Computed properties of BaAs2Sb (C2/m)

BaAs2Sb was derived from BaAs2P (C2/m; itself a constructed crystal) by replacing P by Sb.

Structure relaxed by r2SCAN in our DFT code. Also run on that structure: the hybrid HSE06 (VASP). Relaxed separately: PBEsol (our DFT code) and the machine-learned potential MACE-MPA-0.

Computing times, on virtual CPUs of a shared AMD EPYC server
Method | k-points | One run
r2SCAN (our DFT code) | 6×6×9 | 3.8 min on 1 CPU
PBEsol (our DFT code) | 6×6×9 | 1.9 min on 1 CPU
revTPSS (VASP) | 6×6×9 | not given
HSE06 (VASP) | 6×6×8 | not given
HISS (our DFT code) | 6×6×9 | 60 s on 12 CPUs
MACE-MPA-0 | n/a | under 1 s on 1 CPU
One run is the wall time to compute the 8-atom cell from scratch, at fixed geometry with those k-points, plus any analysis of its bands, orbitals and charges, which differs between methods. HSE06 (VASP) takes its exact exchange from every second k-point along each axis.

Spin-orbit coupling is left out of the properties listed below, though the crystal holds Sb.

The crystal is monoclinic (C2/m). Its primitive cell in extended XYZ format, in Å:
8
Lattice="6.2959 -4.1296 0.0736 6.2959 4.1296 0.0736 -2.0694 0 4.7551" pbc="T T T"
Sb 2.828 0 4.757
Sb 7.694 0 0.146
As 6.015 -2.118 3.415
As 4.508 2.118 1.487
As 4.508 -2.118 1.487
As 6.015 2.118 3.415
Ba 1.504 0 1.414
Ba 9.018 0 3.488

Property | Method and value
Band gap (eV) | r2SCAN gives 0.40, HSE06 gives 0.72, PBEsol gives 0.00
Formation energy (eV/atom) | r2SCAN gives −0.725, PBEsol gives −0.569, MACE-MPA-0 gives −0.578
Volume per atom (Å³) | r2SCAN gives 31.06, PBEsol gives 29.28, MACE-MPA-0 gives 31.33
Bulk modulus (GPa) | PBEsol gives 35, MACE-MPA-0 gives 32
Harmonic-mean electron mass (m_e) | r2SCAN gives 0.327
Harmonic-mean hole mass (m_e) | r2SCAN gives 0.88
Shear modulus (GPa) | PBEsol gives 17, MACE-MPA-0 gives 11
Debye temperature from elasticity (K) | PBEsol gives 185, MACE-MPA-0 gives 149
Highest TO phonon at Γ (cm⁻¹) | r2SCAN gives 235, PBEsol gives 228, MACE-MPA-0 gives 192

In r2SCAN the gap is indirect; the valence edge is mainly As p; the conduction edge is mainly Sb p and As p.

At 0 K, r2SCAN finds no imaginary vibration at the zone centre.